Relaxed structures from a DFT study of the gas-phase ligand exchange Ni(CH2CHCH2)Cp + Al(CH3)3 → Ni(CH2CHCH2)(CH3) + Al(CH3)2Cp

They can include metastable forms and fragments. Learned potentials proposed many of the starting structures.

The reactants' complex (1 Al, 11 C, 19 H and 1 Ni atoms, singlet), relaxed in ωB97X-D3(BJ):
32
pbc="F F F"
Ni 0.199 0.119 1.314
C -0.437 -1.614 2.041
H -0.166 -1.547 3.101
H -0.174 -2.548 1.538
C -1.501 -0.834 1.535
H -2.011 -1.129 0.616
C -1.617 0.486 2.025
H -1.428 0.695 3.083
H -2.274 1.19 1.508
C 1.905 0.264 -0.007
H 2.163 -0.34 -0.875
C 1.213 1.499 -0.005
H 0.831 2.034 -0.871
C 1.164 1.969 1.355
H 0.697 2.898 1.68
C 1.895 1.067 2.175
H 2.063 1.16 3.247
C 2.279 -0.027 1.352
H 2.827 -0.911 1.676
Al -0.443 -0.258 -1.674
C 0.735 0.395 -3.113
H 0.884 1.487 -3.137
H 1.73 -0.079 -3.151
H 0.235 0.134 -4.066
C -2.079 0.813 -1.437
H -2.87 0.358 -0.821
H -2.515 0.989 -2.438
H -1.862 1.809 -1.014
C -0.382 -2.211 -1.422
H -1.188 -2.644 -0.808
H -0.452 -2.683 -2.419
H 0.578 -2.541 -0.99

An intermediate (1 Al, 11 C, 19 H and 1 Ni atoms, singlet), relaxed in ωB97X-D3(BJ):
32
pbc="F F F"
Ni -0.484 -0.983 0.527
C -1.615 -2.617 0.153
H -1.262 -3.263 0.966
H -1.649 -3.077 -0.839
C -2.42 -1.507 0.446
H -2.986 -1.016 -0.352
C -2.142 -0.804 1.634
H -1.86 -1.357 2.538
H -2.581 0.183 1.797
C 1.355 -1.877 -0.377
H 1.123 -2.902 -0.082
C 0.664 -1.122 -1.354
H -0.156 -1.466 -1.985
C 1.409 0.097 -1.578
H 1.31 0.705 -2.483
C 2.602 -0.001 -0.78
H 3.378 0.765 -0.724
C 2.555 -1.17 -0.04
H 3.284 -1.487 0.708
Al 0.167 1.318 -0.337
C -1.633 1.463 -1.151
H -2.416 1.657 -0.397
H -1.649 2.325 -1.843
H -1.949 0.582 -1.733
C 0.427 0.479 1.608
H 0.516 -0.373 2.307
H -0.14 1.258 2.144
H 1.469 0.818 1.492
C 1.044 3.063 -0.097
H 1.146 3.581 -1.068
H 0.443 3.729 0.549
H 2.051 3.001 0.348
